Relaxed structures from a DFT study of P at the coincidence interface of Mo(110) with N-terminated TiN(111)

They can include metastable forms and reference structures, such as a clean host or a free molecule. Learned potentials proposed many of the starting structures, and made any amorphous part.

A periodic cell (Mo82N52PTi39), relaxed in r2SCAN with the first 40 atoms held:
174
Lattice="7.2762 2.5725 0 -1.819 12.8626 0 -0.2757 -3.5504 21.373" pbc="T T T"
Ti 0.015 -1.74 17.378
Ti 2.944 -1.738 17.407
Ti 1.447 0.794 17.412
Ti 4.363 0.821 17.388
Ti 2.827 3.326 17.446
Ti 5.783 3.336 17.439
Ti 4.052 11.103 17.44
Ti -0.108 3.313 17.484
Ti 4.223 5.902 17.507
Ti -0.28 8.522 17.497
Ti 1.272 5.947 17.57
Ti 2.655 8.497 17.606
Ti 5.615 8.504 17.551
N -0.018 -0.075 18.58
N 2.939 -0.001 18.638
N 1.364 2.379 18.619
N 4.292 2.438 18.578
N 1.493 -2.5 18.743
N 5.896 0.07 18.739
N 2.763 4.922 18.721
N 5.657 4.893 18.734
N -0.099 4.889 18.769
N 4.308 7.502 18.804
N 2.532 10.395 18.79
N 5.403 10.395 18.83
N 1.118 7.726 18.938
Mo 1.327 3.854 20.045
Mo 0.167 -1.526 20.117
Mo 2.932 -1.48 20.129
Mo 4.039 3.883 20.07
Mo 5.771 6.43 20.092
Mo 2.882 6.502 20.074
Mo -0.609 1.146 20.228
Mo 2.06 1.147 20.243
Mo 4.737 1.131 20.185
Mo -0.511 8.806 20.2
Mo 3.935 11.397 20.162
Mo 0.17 6.25 20.304
Mo 4.79 8.903 20.287
Mo 2.164 9.014 20.381
Mo 1.48 3.453 1.012
Mo 4.189 3.458 1.039
Mo 6.913 3.455 1.05
Mo 6.008 6.044 0.973
Mo 0.538 6.068 1.009
Mo 3.262 6.068 0.97
Mo 2.375 8.632 1.025
Mo 5.087 8.651 1.016
Mo 2.351 0.898 1.088
Mo -0.374 8.605 1.107
Mo -1.28 11.197 1.124
Mo 1.449 11.177 1.132
Mo 4.183 11.175 1.119
Mo 3.276 13.784 1.15
Mo 0.532 2.205 3.276
Mo 3.255 2.195 3.305
Mo 5.986 2.2 3.303
Mo -0.341 4.771 3.258
Mo 2.379 4.768 3.268
Mo 5.087 4.776 3.269
Mo 1.485 7.337 3.281
Mo 4.21 7.342 3.265
Mo 0.54 9.913 3.339
Mo 3.282 9.907 3.316
Mo 6.022 9.902 3.303
Mo -0.383 12.49 3.316
Mo 2.349 12.481 3.332
Mo 5.083 12.479 3.341
Mo 2.356 0.911 5.536
Mo 5.084 0.912 5.548
Mo 1.482 3.494 5.493
Mo 4.215 3.513 5.493
Mo 6.919 3.493 5.51
Mo 0.567 6.065 5.506
Mo 3.289 6.069 5.503
Mo 6.038 6.075 5.5
Mo -0.358 8.618 5.523
Mo 2.371 8.623 5.515
Mo 5.108 8.63 5.506
Mo -1.296 11.185 5.532
Mo 1.44 11.197 5.534
Mo 4.167 11.19 5.536
P 5.983 2.217 7.546
Mo 1.32 -0.398 7.749
Mo 3.364 2.197 7.738
Mo 0.635 2.276 7.748
Mo -0.27 4.826 7.719
Mo 2.466 4.811 7.725
Mo 5.182 4.846 7.707
Mo 4.262 7.375 7.72
Mo -1.248 7.341 7.758
Mo 1.514 7.355 7.75
Mo 0.505 9.888 7.772
Mo 3.274 9.885 7.774
Mo 2.273 12.422 7.775
Mo 5.036 12.449 7.758
Mo 5.814 3.223 9.876
Mo -0.222 8.449 10.044
Mo 2.673 8.44 10.042
Mo 5.572 8.434 10.037
Mo 1.284 11.041 10.035
Mo 4.172 11.038 10.039
Mo -1.596 11.072 10.007
Mo 4.52 0.735 10.056
Mo 1.583 0.77 10.07
Mo -0.162 3.313 10.056
Mo 2.822 3.3 10.068
Mo 1.222 5.868 10.054
Mo 4.175 5.861 10.053
N 3.038 -0.068 11.3
N 0.029 -0.038 11.255
N 1.346 2.532 11.318
N 4.366 2.533 11.27
N 5.679 5.006 11.266
N -0.219 5.053 11.341
N 2.723 5.067 11.338
N 1.225 7.599 11.344
N 4.139 7.603 11.339
N -0.232 10.2 11.3
N 2.699 10.17 11.328
N 5.6 10.162 11.336
N 4.163 12.781 11.297
Ti 1.522 -0.929 12.527
Ti 5.843 1.65 12.513
Ti -0.082 1.654 12.524
Ti 2.878 1.667 12.533
Ti 2.641 11.913 12.533
Ti 1.305 4.219 12.584
Ti 4.257 4.227 12.56
Ti -0.204 6.76 12.609
Ti 2.719 6.769 12.603
Ti 5.644 6.768 12.589
Ti -1.711 9.329 12.568
Ti 1.217 9.333 12.585
Ti 4.146 9.329 12.6
N 0.061 -1.797 13.727
N 1.443 0.78 13.712
N 4.393 0.78 13.714
N 5.772 3.35 13.728
N 1.175 11.056 13.749
N -0.129 3.351 13.773
N 2.822 3.352 13.752
N 1.269 5.921 13.807
N 4.205 5.926 13.795
N -0.238 8.475 13.793
N 2.684 8.478 13.805
N 5.613 8.481 13.808
N 4.106 11.047 13.773
Ti 0 -0.08 14.97
Ti 2.944 -0.09 14.975
Ti 5.876 -0.092 14.994
Ti 1.374 2.471 14.973
Ti 4.332 2.49 14.978
Ti 2.763 5.044 15.022
Ti 5.706 5.045 14.995
Ti -0.29 10.195 15.019
Ti 2.65 10.19 15.046
Ti -0.177 5.045 15.064
Ti 1.237 7.621 15.094
Ti 4.164 7.624 15.088
Ti 5.586 10.199 15.069
N 1.482 -0.926 16.181
N 4.417 -0.927 16.212
N -0.069 1.63 16.206
N 2.878 1.637 16.179
N 5.82 1.643 16.172
N 4.266 4.199 16.235
N -1.743 9.354 16.248
N 1.316 4.201 16.279
N -0.211 6.766 16.337
N 2.72 6.768 16.339
N 5.659 6.764 16.302
N 1.2 9.346 16.298
N 4.122 9.339 16.333

A periodic cell (Mo82N52PTi39), relaxed in r2SCAN with the first 40 atoms held:
174
Lattice="7.2762 2.5725 0 -1.819 12.8626 0 -0.2757 -3.5504 21.373" pbc="T T T"
Ti 0.015 -1.74 17.378
Ti 2.944 -1.738 17.407
Ti 1.447 0.794 17.412
Ti 4.363 0.821 17.388
Ti 2.827 3.326 17.446
Ti 5.783 3.336 17.439
Ti 4.052 11.103 17.44
Ti -0.108 3.313 17.484
Ti 4.223 5.902 17.507
Ti -0.28 8.522 17.497
Ti 1.272 5.947 17.57
Ti 2.655 8.497 17.606
Ti 5.615 8.504 17.551
N -0.018 -0.075 18.58
N 2.939 -0.001 18.638
N 1.364 2.379 18.619
N 4.292 2.438 18.578
N 1.493 -2.5 18.743
N 5.896 0.07 18.739
N 2.763 4.922 18.721
N 5.657 4.893 18.734
N -0.099 4.889 18.769
N 4.308 7.502 18.804
N 2.532 10.395 18.79
N 5.403 10.395 18.83
N 1.118 7.726 18.938
Mo 1.327 3.854 20.045
Mo 0.167 -1.526 20.117
Mo 2.932 -1.48 20.129
Mo 4.039 3.883 20.07
Mo 5.771 6.43 20.092
Mo 2.882 6.502 20.074
Mo -0.609 1.146 20.228
Mo 2.06 1.147 20.243
Mo 4.737 1.131 20.185
Mo -0.511 8.806 20.2
Mo 3.935 11.397 20.162
Mo 0.17 6.25 20.304
Mo 4.79 8.903 20.287
Mo 2.164 9.014 20.381
Mo 1.481 3.451 1.013
Mo 4.199 3.456 1.04
Mo 6.012 6.047 0.971
Mo 0.543 6.069 1.006
Mo 3.265 6.066 0.972
Mo 2.38 8.631 1.023
Mo 5.091 8.652 1.021
Mo 2.355 0.902 1.081
Mo 6.919 3.455 1.052
Mo -0.367 8.609 1.11
Mo -1.273 11.197 1.122
Mo 1.461 11.178 1.133
Mo 4.187 11.173 1.114
Mo 3.283 13.783 1.155
Mo 0.541 2.209 3.28
Mo 3.269 2.208 3.292
Mo 6.008 2.198 3.312
Mo -0.335 4.775 3.259
Mo 2.385 4.778 3.258
Mo 5.103 4.769 3.283
Mo 1.493 7.339 3.286
Mo 4.22 7.344 3.263
Mo 0.556 9.903 3.326
Mo 3.288 9.916 3.326
Mo 6.026 9.905 3.303
Mo -0.366 12.484 3.31
Mo 2.364 12.491 3.329
Mo 5.1 12.478 3.338
Mo -0.321 0.934 5.51
Mo 2.384 0.926 5.515
Mo 1.497 3.508 5.494
Mo 4.224 3.503 5.483
Mo 0.575 6.065 5.503
Mo 3.309 6.072 5.509
Mo 6.033 6.072 5.505
Mo -0.354 8.625 5.536
Mo 2.391 8.624 5.512
Mo 5.118 8.631 5.507
Mo -1.26 11.202 5.546
Mo 1.456 11.186 5.533
Mo 4.19 11.202 5.534
Mo 3.282 13.77 5.537
P 1.466 -0.372 7.546
Mo 6.062 2.177 7.718
Mo 0.62 2.257 7.74
Mo 3.353 2.261 7.723
Mo -0.263 4.822 7.708
Mo 2.476 4.833 7.718
Mo 5.198 4.811 7.744
Mo 1.518 7.363 7.744
Mo 4.268 7.378 7.735
Mo -1.23 7.335 7.768
Mo 0.535 9.887 7.768
Mo 3.284 9.903 7.773
Mo 5.041 12.442 7.78
Mo 2.246 12.461 7.768
Mo 1.525 0.61 9.846
Mo 4.53 0.782 10.046
Mo 1.209 5.866 10.045
Mo 2.665 8.437 10.048
Mo 5.57 8.435 10.044
Mo -0.218 8.456 10.042
Mo -1.662 11.026 10.033
Mo 1.289 11.036 10.037
Mo 4.168 11.03 10.042
Mo -0.157 3.298 10.053
Mo 2.791 3.315 10.056
Mo 5.801 3.295 10.083
Mo 4.155 5.877 10.061
N 0.063 -0.047 11.257
N 2.987 -0.048 11.26
N 1.354 2.44 11.254
N 4.303 2.53 11.303
N -0.223 5.048 11.341
N 2.711 5.069 11.336
N 5.664 5.087 11.329
N 1.224 7.593 11.345
N 4.133 7.612 11.35
N -0.213 10.189 11.315
N 2.682 10.181 11.319
N 5.601 10.166 11.336
N 4.143 12.784 11.304
Ti 1.504 -0.928 12.511
Ti -0.075 1.665 12.54
Ti 2.858 1.659 12.506
Ti 5.823 1.654 12.521
Ti 2.632 11.917 12.542
Ti 1.3 4.214 12.574
Ti 4.244 4.227 12.568
Ti -0.208 6.761 12.611
Ti 2.718 6.771 12.61
Ti 5.639 6.776 12.6
Ti -1.713 9.336 12.555
Ti 1.219 9.331 12.594
Ti 4.14 9.337 12.602
N 0.051 -1.798 13.726
N 1.44 0.776 13.716
N 4.38 0.78 13.71
N 2.811 3.349 13.749
N 5.766 3.35 13.727
N 1.169 11.06 13.746
N -0.131 3.357 13.777
N 1.263 5.919 13.807
N 4.2 5.923 13.8
N -0.244 8.476 13.792
N 2.682 8.477 13.811
N 5.608 8.488 13.81
N 4.103 11.053 13.772
Ti -0.005 -0.081 14.973
Ti 2.94 -0.09 14.977
Ti 5.87 -0.096 14.993
Ti 1.37 2.472 14.977
Ti 4.323 2.486 14.972
Ti 2.754 5.043 15.026
Ti 5.704 5.043 14.994
Ti -0.289 10.199 15.016
Ti 2.645 10.194 15.044
Ti -0.179 5.047 15.066
Ti 1.234 7.626 15.101
Ti 4.16 7.627 15.089
Ti 5.584 10.197 15.07
N 1.479 -0.926 16.181
N 4.415 -0.926 16.211
N -0.071 1.628 16.206
N 2.874 1.637 16.179
N 5.817 1.643 16.172
N 4.264 4.2 16.236
N -1.744 9.356 16.246
N 1.315 4.199 16.278
N -0.213 6.767 16.336
N 2.719 6.768 16.34
N 5.657 6.766 16.304
N 1.199 9.347 16.299
N 4.119 9.341 16.334

A periodic cell (Mo82N52PTi39), relaxed in r2SCAN with the first 40 atoms held:
174
Lattice="7.2762 2.5725 0 -1.819 12.8626 0 -0.2757 -3.5504 21.373" pbc="T T T"
Ti 0.015 -1.74 17.378
Ti 2.944 -1.738 17.407
Ti 1.447 0.794 17.412
Ti 4.363 0.821 17.388
Ti 2.827 3.326 17.446
Ti 5.783 3.336 17.439
Ti 4.052 11.103 17.44
Ti -0.108 3.313 17.484
Ti 4.223 5.902 17.507
Ti -0.28 8.522 17.497
Ti 1.272 5.947 17.57
Ti 2.655 8.497 17.606
Ti 5.615 8.504 17.551
N -0.018 -0.075 18.58
N 2.939 -0.001 18.638
N 1.364 2.379 18.619
N 4.292 2.438 18.578
N 1.493 -2.5 18.743
N 5.896 0.07 18.739
N 2.763 4.922 18.721
N 5.657 4.893 18.734
N -0.099 4.889 18.769
N 4.308 7.502 18.804
N 2.532 10.395 18.79
N 5.403 10.395 18.83
N 1.118 7.726 18.938
Mo 1.327 3.854 20.045
Mo 0.167 -1.526 20.117
Mo 2.932 -1.48 20.129
Mo 4.039 3.883 20.07
Mo 5.771 6.43 20.092
Mo 2.882 6.502 20.074
Mo -0.609 1.146 20.228
Mo 2.06 1.147 20.243
Mo 4.737 1.131 20.185
Mo -0.511 8.806 20.2
Mo 3.935 11.397 20.162
Mo 0.17 6.25 20.304
Mo 4.79 8.903 20.287
Mo 2.164 9.014 20.381
Mo 1.465 3.45 1.01
Mo 4.179 3.454 1.037
Mo 6 6.044 0.971
Mo 0.531 6.066 1.007
Mo 3.25 6.062 0.975
Mo 2.366 8.628 1.021
Mo 5.076 8.646 1.02
Mo 2.337 0.897 1.083
Mo 6.902 3.449 1.059
Mo -0.386 8.604 1.108
Mo -1.296 11.194 1.122
Mo 1.44 11.179 1.137
Mo 4.17 11.169 1.114
Mo 3.264 13.781 1.152
Mo 0.505 2.188 3.286
Mo 3.223 2.192 3.296
Mo 5.958 2.201 3.309
Mo -0.36 4.755 3.268
Mo 2.353 4.767 3.255
Mo 5.062 4.765 3.27
Mo 1.463 7.33 3.286
Mo 4.192 7.332 3.264
Mo 0.525 9.897 3.329
Mo 3.266 9.896 3.316
Mo 6.002 9.894 3.296
Mo -0.406 12.476 3.32
Mo 2.322 12.475 3.332
Mo 5.058 12.48 3.354
Mo 2.321 0.908 5.546
Mo 5.035 0.889 5.53
Mo 1.455 3.496 5.497
Mo 4.155 3.481 5.51
Mo 6.873 3.474 5.525
Mo 5.999 6.048 5.5
Mo 0.529 6.051 5.499
Mo 3.278 6.06 5.502
Mo -0.391 8.611 5.53
Mo 2.349 8.613 5.513
Mo 5.084 8.623 5.509
Mo -1.318 11.187 5.528
Mo 1.402 11.178 5.535
Mo 4.154 11.175 5.524
P 3.214 2.193 7.583
Mo 5.852 2.171 7.728
Mo -0.305 4.792 7.719
Mo 2.419 4.819 7.69
Mo 1.492 7.346 7.736
Mo 4.234 7.369 7.729
Mo 2.258 12.435 7.739
Mo 1.317 -0.45 7.761
Mo 0.6 2.2 7.754
Mo 5.141 4.827 7.751
Mo -1.26 7.325 7.764
Mo 0.489 9.866 7.775
Mo 3.246 9.888 7.768
Mo 4.993 12.446 7.767
Mo 2.853 3.259 9.914
Mo 4.599 0.819 9.979
Mo 1.239 5.859 10.05
Mo 2.676 8.438 10.036
Mo 5.58 8.434 10.047
Mo -0.213 8.451 10.037
Mo 4.173 11.037 10.038
Mo -1.607 11.051 10.026
Mo 1.285 11.05 10.036
Mo 1.594 0.734 10.072
Mo -0.124 3.311 10.064
Mo 5.913 3.333 10.085
Mo 4.183 5.879 10.058
N 0.11 -0.057 11.297
N 3.075 -0.058 11.279
N 1.412 2.536 11.284
N 4.36 2.542 11.26
N 2.742 5.013 11.285
N -0.205 5.056 11.345
N 5.688 5.104 11.329
N 1.233 7.596 11.338
N 4.145 7.612 11.346
N -0.2 10.184 11.32
N 2.702 10.169 11.325
N 5.602 10.167 11.335
N 4.128 12.796 11.278
Ti 1.539 -0.934 12.525
Ti -0.057 1.672 12.548
Ti 2.91 1.667 12.521
Ti 5.87 1.657 12.523
Ti 4.265 4.224 12.545
Ti 2.643 11.915 12.538
Ti 1.328 4.219 12.575
Ti -0.197 6.761 12.604
Ti 2.726 6.766 12.6
Ti 5.655 6.78 12.602
Ti -1.706 9.332 12.557
Ti 1.229 9.329 12.59
Ti 4.153 9.331 12.598
N 0.068 -1.8 13.727
N 1.465 0.783 13.714
N 4.409 0.783 13.715
N 2.835 3.356 13.749
N 5.783 3.358 13.724
N -0.112 3.358 13.776
N 1.277 5.924 13.804
N 4.212 5.923 13.793
N -0.234 8.478 13.79
N 2.693 8.474 13.806
N 5.62 8.488 13.812
N 1.185 11.054 13.753
N 4.116 11.05 13.772
Ti 0.011 -0.079 14.969
Ti 2.955 -0.086 14.98
Ti 5.878 -0.094 14.997
Ti 1.389 2.477 14.979
Ti 4.341 2.494 14.974
Ti 2.769 5.046 15.023
Ti 5.716 5.045 14.993
Ti -0.283 10.197 15.016
Ti 2.654 10.197 15.042
Ti -0.165 5.047 15.061
Ti 1.243 7.621 15.096
Ti 4.168 7.627 15.089
Ti 5.592 10.197 15.066
N 1.486 -0.926 16.181
N 4.421 -0.927 16.214
N -0.062 1.631 16.206
N 2.885 1.639 16.178
N 5.826 1.646 16.172
N 4.271 4.201 16.234
N -1.739 9.356 16.246
N 1.321 4.202 16.278
N -0.209 6.768 16.337
N 2.724 6.768 16.338
N 5.663 6.766 16.303
N 1.204 9.345 16.298
N 4.125 9.34 16.335

A periodic cell (Mo82N52PTi39), relaxed in r2SCAN with the first 40 atoms held:
174
Lattice="7.2762 2.5725 0 -1.819 12.8626 0 -0.2757 -3.5504 21.373" pbc="T T T"
Ti 0.015 -1.74 17.378
Ti 2.944 -1.738 17.407
Ti 1.447 0.794 17.412
Ti 4.363 0.821 17.388
Ti 2.827 3.326 17.446
Ti 5.783 3.336 17.439
Ti 4.052 11.103 17.44
Ti -0.108 3.313 17.484
Ti 4.223 5.902 17.507
Ti -0.28 8.522 17.497
Ti 1.272 5.947 17.57
Ti 2.655 8.497 17.606
Ti 5.615 8.504 17.551
N -0.018 -0.075 18.58
N 2.939 -0.001 18.638
N 1.364 2.379 18.619
N 4.292 2.438 18.578
N 1.493 -2.5 18.743
N 5.896 0.07 18.739
N 2.763 4.922 18.721
N 5.657 4.893 18.734
N -0.099 4.889 18.769
N 4.308 7.502 18.804
N 2.532 10.395 18.79
N 5.403 10.395 18.83
N 1.118 7.726 18.938
Mo 1.327 3.854 20.045
Mo 0.167 -1.526 20.117
Mo 2.932 -1.48 20.129
Mo 4.039 3.883 20.07
Mo 5.771 6.43 20.092
Mo 2.882 6.502 20.074
Mo -0.609 1.146 20.228
Mo 2.06 1.147 20.243
Mo 4.737 1.131 20.185
Mo -0.511 8.806 20.2
Mo 3.935 11.397 20.162
Mo 0.17 6.25 20.304
Mo 4.79 8.903 20.287
Mo 2.164 9.014 20.381
Mo 1.455 3.444 1.008
Mo 4.169 3.449 1.046
Mo 5.988 6.04 0.971
Mo 0.52 6.06 1.012
Mo 3.244 6.06 0.971
Mo 2.358 8.623 1.025
Mo 5.07 8.642 1.018
Mo 2.328 0.893 1.083
Mo 6.89 3.448 1.053
Mo -0.392 8.597 1.105
Mo -1.304 11.194 1.126
Mo 1.43 11.171 1.131
Mo 4.161 11.168 1.116
Mo 3.249 13.777 1.151
Mo 0.479 2.183 3.281
Mo 3.2 2.192 3.301
Mo 5.939 2.185 3.314
Mo -0.383 4.752 3.256
Mo 2.327 4.754 3.26
Mo 5.039 4.75 3.277
Mo 1.45 7.316 3.285
Mo 4.176 7.314 3.273
Mo 0.511 9.884 3.329
Mo 3.25 9.886 3.309
Mo 5.983 9.885 3.3
Mo -0.43 12.467 3.316
Mo 2.301 12.475 3.343
Mo 5.046 12.462 3.341
Mo 2.281 0.884 5.522
Mo 5.022 0.883 5.523
Mo 1.393 3.458 5.525
Mo 4.118 3.467 5.512
Mo 6.844 3.472 5.538
Mo 0.518 6.039 5.501
Mo 3.237 6.027 5.507
Mo 5.971 6.045 5.503
Mo -0.411 8.597 5.524
Mo 2.326 8.605 5.516
Mo 5.048 8.605 5.503
Mo -1.355 11.168 5.529
Mo 1.394 11.16 5.524
Mo 4.124 11.169 5.532
P 0.447 2.168 7.627
Mo 1.31 -0.439 7.713
Mo 5.83 2.117 7.745
Mo 3.125 2.165 7.711
Mo -0.353 4.787 7.687
Mo 1.461 7.338 7.74
Mo 4.197 7.339 7.726
Mo 2.371 4.8 7.751
Mo 5.096 4.763 7.757
Mo -1.281 7.314 7.751
Mo 0.462 9.867 7.773
Mo 3.236 9.871 7.772
Mo 2.216 12.432 7.757
Mo 4.983 12.421 7.771
Mo -0.091 3.267 9.941
Mo 1.659 0.843 9.961
Mo 4.568 0.767 10.037
Mo -0.211 8.443 10.034
Mo 2.679 8.435 10.042
Mo 5.594 8.425 10.043
Mo 4.184 11.033 10.031
Mo -1.607 11.053 10.028
Mo 1.293 11.057 10.031
Mo 2.957 3.327 10.105
Mo 5.923 3.298 10.087
Mo 1.255 5.875 10.057
Mo 4.219 5.884 10.068
N 0.143 -0.043 11.269
N 3.016 -0.045 11.268
N 1.412 2.542 11.278
N 4.439 2.524 11.302
N -0.187 5.01 11.3
N 2.755 5.102 11.343
N 5.745 5.103 11.3
N 1.239 7.604 11.348
N 4.154 7.617 11.35
N -0.195 10.185 11.314
N 2.704 10.171 11.324
N 5.611 10.163 11.332
N 4.173 12.774 11.305
Ti 1.535 -0.925 12.518
Ti 5.879 1.649 12.526
Ti -0.024 1.672 12.536
Ti 2.931 1.676 12.531
Ti 2.655 11.915 12.526
Ti 1.337 4.223 12.566
Ti 4.285 4.244 12.562
Ti -0.193 6.759 12.605
Ti 2.737 6.78 12.613
Ti 5.679 6.78 12.59
Ti -1.691 9.33 12.565
Ti 1.235 9.332 12.589
Ti 4.16 9.334 12.597
N 0.081 -1.799 13.731
N 1.478 0.785 13.716
N 4.413 0.78 13.714
N 2.847 3.363 13.747
N 5.805 3.36 13.725
N 1.194 11.059 13.748
N -0.1 3.362 13.773
N 1.284 5.923 13.804
N 4.229 5.93 13.796
N -0.224 8.474 13.793
N 2.7 8.482 13.812
N 5.628 8.489 13.809
N 4.119 11.052 13.771
Ti 0.022 -0.077 14.976
Ti 2.957 -0.087 14.98
Ti 5.884 -0.09 14.991
Ti 1.397 2.481 14.976
Ti 4.351 2.496 14.974
Ti 2.778 5.045 15.021
Ti 5.73 5.05 14.999
Ti -0.279 10.201 15.016
Ti 2.66 10.193 15.044
Ti -0.16 5.049 15.064
Ti 1.247 7.624 15.097
Ti 4.179 7.629 15.086
Ti 5.598 10.197 15.068
N 1.491 -0.926 16.184
N 4.424 -0.926 16.212
N -0.056 1.632 16.204
N 2.89 1.641 16.177
N 5.829 1.646 16.173
N 4.277 4.203 16.235
N -1.737 9.355 16.246
N 1.325 4.204 16.278
N -0.206 6.768 16.337
N 2.727 6.77 16.339
N 5.667 6.767 16.303
N 1.207 9.347 16.3
N 4.128 9.342 16.335

A periodic cell (Mo82N52PTi39), relaxed in r2SCAN with the first 40 atoms held:
174
Lattice="7.2762 2.5725 0 -1.819 12.8626 0 -0.2757 -3.5504 21.373" pbc="T T T"
Ti 0.015 -1.74 17.378
Ti 2.944 -1.738 17.407
Ti 1.447 0.794 17.412
Ti 4.363 0.821 17.388
Ti 2.827 3.326 17.446
Ti 5.783 3.336 17.439
Ti 4.052 11.103 17.44
Ti -0.108 3.313 17.484
Ti 4.223 5.902 17.507
Ti -0.28 8.522 17.497
Ti 1.272 5.947 17.57
Ti 2.655 8.497 17.606
Ti 5.615 8.504 17.551
N -0.018 -0.075 18.58
N 2.939 -0.001 18.638
N 1.364 2.379 18.619
N 4.292 2.438 18.578
N 1.493 -2.5 18.743
N 5.896 0.07 18.739
N 2.763 4.922 18.721
N 5.657 4.893 18.734
N -0.099 4.889 18.769
N 4.308 7.502 18.804
N 2.532 10.395 18.79
N 5.403 10.395 18.83
N 1.118 7.726 18.938
Mo 1.327 3.854 20.045
Mo 0.167 -1.526 20.117
Mo 2.932 -1.48 20.129
Mo 4.039 3.883 20.07
Mo 5.771 6.43 20.092
Mo 2.882 6.502 20.074
Mo -0.609 1.146 20.228
Mo 2.06 1.147 20.243
Mo 4.737 1.131 20.185
Mo -0.511 8.806 20.2
Mo 3.935 11.397 20.162
Mo 0.17 6.25 20.304
Mo 4.79 8.903 20.287
Mo 2.164 9.014 20.381
Mo 1.481 3.451 1.011
Mo 4.195 3.452 1.041
Mo 6.012 6.044 0.973
Mo 0.543 6.067 1.01
Mo 3.265 6.064 0.969
Mo 2.383 8.631 1.026
Mo 5.091 8.647 1.019
Mo 2.356 0.898 1.083
Mo 6.923 3.45 1.051
Mo -0.366 8.603 1.104
Mo -1.272 11.194 1.127
Mo 1.462 11.175 1.129
Mo 4.193 11.17 1.114
Mo 3.283 13.782 1.149
Mo 0.547 2.192 3.295
Mo 3.264 2.201 3.297
Mo 6.004 2.202 3.298
Mo -0.335 4.769 3.257
Mo 2.381 4.774 3.258
Mo 5.098 4.771 3.27
Mo 1.49 7.335 3.287
Mo 4.22 7.339 3.266
Mo 0.566 9.896 3.322
Mo 3.295 9.9 3.312
Mo 6.027 9.908 3.312
Mo -0.357 12.475 3.318
Mo 2.367 12.477 3.327
Mo 5.107 12.48 3.337
Mo 2.392 0.912 5.53
Mo 1.481 3.496 5.496
Mo 4.213 3.5 5.486
Mo 6.94 3.489 5.494
Mo 0.576 6.053 5.505
Mo 3.304 6.063 5.508
Mo 6.032 6.064 5.506
Mo -0.343 8.628 5.53
Mo 2.387 8.622 5.523
Mo 5.126 8.623 5.506
Mo -1.265 11.187 5.528
Mo 4.2 11.177 5.527
Mo 3.291 13.77 5.511
Mo 1.472 11.198 5.553
P 2.398 12.462 7.588
Mo 1.435 -0.421 7.733
Mo 0.609 2.209 7.747
Mo 3.288 2.187 7.724
Mo 6.012 2.202 7.701
Mo -0.268 4.812 7.72
Mo 2.467 4.814 7.715
Mo 5.188 4.814 7.73
Mo 4.267 7.373 7.729
Mo -1.223 7.344 7.77
Mo 1.524 7.356 7.751
Mo 0.536 9.892 7.778
Mo 3.305 9.892 7.77
Mo 5.006 12.45 7.774
Mo 4.5 0.614 9.847
Mo 2.666 8.444 10.039
Mo 5.567 8.43 10.05
Mo -0.222 8.453 10.046
Mo 1.247 11.035 10.013
Mo -1.63 11.073 10.022
Mo 1.53 0.754 10.104
Mo -0.185 3.31 10.062
Mo 2.814 3.288 10.053
Mo 5.801 3.317 10.057
Mo 1.215 5.867 10.051
Mo 4.143 5.874 10.055
Mo 4.174 11.017 10.059
N 4.339 2.449 11.241
N 0.013 -0.055 11.293
N 3.035 -0.063 11.256
N 1.34 2.544 11.318
N 2.711 5.063 11.339
N 5.651 5.085 11.328
N 1.225 7.6 11.343
N 4.131 7.61 11.349
N -0.209 10.204 11.311
N 2.687 10.175 11.325
N 5.595 10.174 11.332
N 4.12 12.801 11.265
N -0.224 5.058 11.351
Ti 1.499 -0.923 12.52
Ti 2.877 1.673 12.521
Ti 5.813 1.65 12.499
Ti 2.626 11.926 12.517
Ti -0.081 1.664 12.551
Ti 1.298 4.225 12.587
Ti 4.245 4.229 12.561
Ti -0.21 6.771 12.614
Ti 2.716 6.772 12.609
Ti 5.643 6.779 12.603
Ti -1.715 9.338 12.565
Ti 1.22 9.342 12.578
Ti 4.146 9.334 12.607
N 0.05 -1.796 13.721
N 1.441 0.779 13.713
N 4.384 0.779 13.714
N 5.762 3.349 13.727
N 1.167 11.061 13.746
N -0.133 3.355 13.782
N 2.814 3.356 13.754
N 1.263 5.927 13.809
N 4.198 5.926 13.8
N -0.243 8.485 13.792
N 2.68 8.482 13.808
N 5.608 8.488 13.815
N 4.099 11.057 13.765
Ti -0.006 -0.084 14.968
Ti 2.94 -0.089 14.977
Ti 5.87 -0.094 14.993
Ti 1.372 2.471 14.975
Ti 4.325 2.489 14.977
Ti 2.754 5.047 15.029
Ti 5.699 5.044 14.998
Ti -0.293 10.194 15.019
Ti 2.649 10.197 15.044
Ti -0.181 5.048 15.068
Ti 1.233 7.624 15.097
Ti 4.158 7.634 15.095
Ti 5.582 10.201 15.065
N 1.479 -0.926 16.18
N 4.414 -0.926 16.211
N -0.072 1.63 16.207
N 2.875 1.637 16.179
N 5.816 1.643 16.173
N 4.263 4.198 16.235
N -1.745 9.357 16.246
N 1.313 4.202 16.28
N -0.214 6.77 16.338
N 2.718 6.769 16.339
N 5.657 6.766 16.304
N 1.2 9.349 16.298
N 4.121 9.342 16.335
